Relaxed surfaces of YAl3HfZr7 (Cmmm)

Miller indices refer to the conventional cell with roughly a = 8.8 Å, b = 8.8 Å, c = 13.2 Å. A slab's termination, or an adsorbate's site, needn't be the most stable one. Unless it was free, the lattice is the bulk crystal's, which may come from another functional.

A (001) slab (6 Al, 2 Hf, 2 Y and 14 Zr atoms), relaxed in r2SCAN with the first 8 atoms held:
24
Lattice="6.2351 0 0 -0.0004 6.2351 0 0 0 26.2484" pbc="T T F"
Zr 1.554 1.554 12.094
Al 4.68 1.555 12.09
Al 1.555 4.68 12.09
Zr 4.681 4.681 12.094
Zr 0 0 14.272
Zr 3.118 0 14.272
Zr 0 3.118 14.272
Zr 3.117 3.118 14.272
Y 1.557 1.557 7.33
Y 4.678 4.678 7.33
Al 4.685 1.55 7.892
Al 1.549 4.686 7.892
Hf 0 0 9.924
Zr 3.118 0 9.933
Zr 0 3.118 9.933
Zr 3.117 3.118 9.942
Zr 1.555 1.556 16.474
Al 4.678 1.557 16.508
Al 1.557 4.678 16.508
Zr 4.679 4.68 16.474
Hf 0 0 18.496
Zr 3.117 3.118 18.545
Zr 3.118 0 18.554
Zr 0 3.118 18.554
